Crystal record: InAu2Bi (Pmmn)

The starting structure is a guess, made by putting other elements into another crystal's structure, and relaxing or resizing it with learned potentials.

How was it computed?
The DFT code relaxed the cell in PBEsol, with the DFT code's soft PAW datasets, plane waves to 420 eV, Gaussian smearing of 0.1 eV. A copy was also relaxed with the hybrid HSE06, the machine-learned potential SevenNet-0 and r2SCAN.

Computing times, on virtual CPUs of a shared Intel Xeon server
Method | k-points | One run
PBEsol | 9×7×5 | 67 s on 1 CPU
r2SCAN | 9×7×5 | 52 s on 1 CPU
HSE06 | 7×6×4 | 1.8 min on 6 CPUs
SevenNet-0 | n/a | under 1 s on 1 CPU
One run is the wall time to compute the 8-atom cell from scratch, at fixed geometry with those k-points, plus any analysis of its bands, orbitals and charges, which differs between methods.

HSE06 tends to make a metal's bands too wide and its moments too large, so a GGA is often nearer to measurement. The density of states is a broadened average over interpolated bands, and can be 20% or more from the value at the Fermi level itself.

What does the calculation predict?
Property | PBEsol | HSE06 | SevenNet-0 | r2SCAN
Formation energy (eV/atom) | −0.149 | −0.143 | −0.140 | −0.154
Volume per atom (Å³) | 23.50 | 24.06 | 24.97 | 24.05
Bulk modulus (GPa) | 89 | n/a | n/a | 85
Density of states at E_F (states/eV per atom) | 0.39 | 0.30 | n/a | 0.38
Shear modulus (GPa) | 19 | n/a | n/a | 18
Debye temperature from elasticity (K) | 142 | n/a | n/a | 141
Highest phonon at Γ (cm⁻¹) | 172 | n/a | 137 | 166

It has no band gap in PBEsol. It has none in HSE06 either.

What is known of its stability?
At 0 K, PBEsol finds no imaginary vibration at the zone centre, though SevenNet-0 finds almost no stiffness against one strain.

Where are the atoms?
Orthorhombic, Pmmn (No. 59, origin choice 1), with a = 4.377 Å, b = 5.506 Å, c = 7.803 Å
In 2a (0, 0, 0.919)
Au 4e (0, 0.252, 0.234)
Bi 2b (1/2, 0, 0.420)